MnAg8 (I4/mmm)

MnAg8 was derived from MnPt8 (I4/mmm; itself a constructed crystal) by replacing Pt by Ag.

Method
VASP relaxed the cell in PBEsol, with PBE PAW potentials (Mn_pv, Ag), a 500 eV cutoff, Gaussian smearing of 0.1 eV. That geometry also served for r2SCAN (VASP). A copy was also relaxed with the machine-learned potential PET-OMat-S.

Computing times, on virtual CPUs of a shared Intel Xeon server
Method | k-points | One run
PBEsol (VASP) | 8×8×8 | not given
r2SCAN (VASP) | 8×8×8 | not given
PET-OMat-S | n/a | under 1 s on 1 CPU
PBEsol+DMFT (w2dynamics) | 10×10×10 | 10 min on 8 CPUs
One run is the wall time to compute the 9-atom cell from scratch, at fixed geometry with those k-points, plus any analysis of its bands, orbitals and charges, which differs between methods. DMFT's k-points and times are for primitive cells, which can have fewer atoms, and one run covers its bands and all the iterations of its loop.

The formation energy's elemental references include antiferromagnetic fcc Mn. The density of states is a broadened average over interpolated bands, and can be 20% or more from the value at the Fermi level itself. The spins were started parallel, and another order may lie lower.

Structure
The crystal is tetragonal (I4/mmm). Its primitive cell in POSCAR format:
MnAg8
1.0
-4.2858 4.2858 2.0146
4.2858 -4.2858 2.0146
4.2858 4.2858 -2.0146
Mn Ag
1 8
Direct
0 0 0
0.3354 0.3354 0.6709
0.6646 0.6646 0.3291
0.3354 0.6646 0
0.6646 0.3354 0
0 0.3315 0.3315
0 0.6685 0.6685
0.3315 0 0.3315
0.6685 0 0.6685

Properties
Property | PBEsol | PET-OMat-S | r2SCAN
Formation energy (eV/atom) | 0.093 | 0.060 | n/a
Spin moment per atom (μB) | 0.47 | n/a | 0.50
Volume per atom (Å³) | 16.45 | 17.59 | n/a
Bulk modulus (GPa) | n/a | 84 | n/a
Density of states within 0.4 eV of E_F (states/eV per atom) | 0.41 | n/a | 0.32

It has no band gap in PBEsol. Dynamical mean-field theory (PBEsol+DMFT in w2dynamics; U = 6 eV and J = 0.76 eV on Mn d) describes the paramagnet at 600 K. Such results depend on U and J. The paramagnet is a metal whose carriers scatter strongly off the large moments of Mn, so no mass enhancement is given. It has unscreened d moments of up to 3.8 μB.

Stability
At 0 K, PET-OMat-S finds no imaginary vibration in a supercell of 72 atoms. In PBEsol it is unstable against its elements.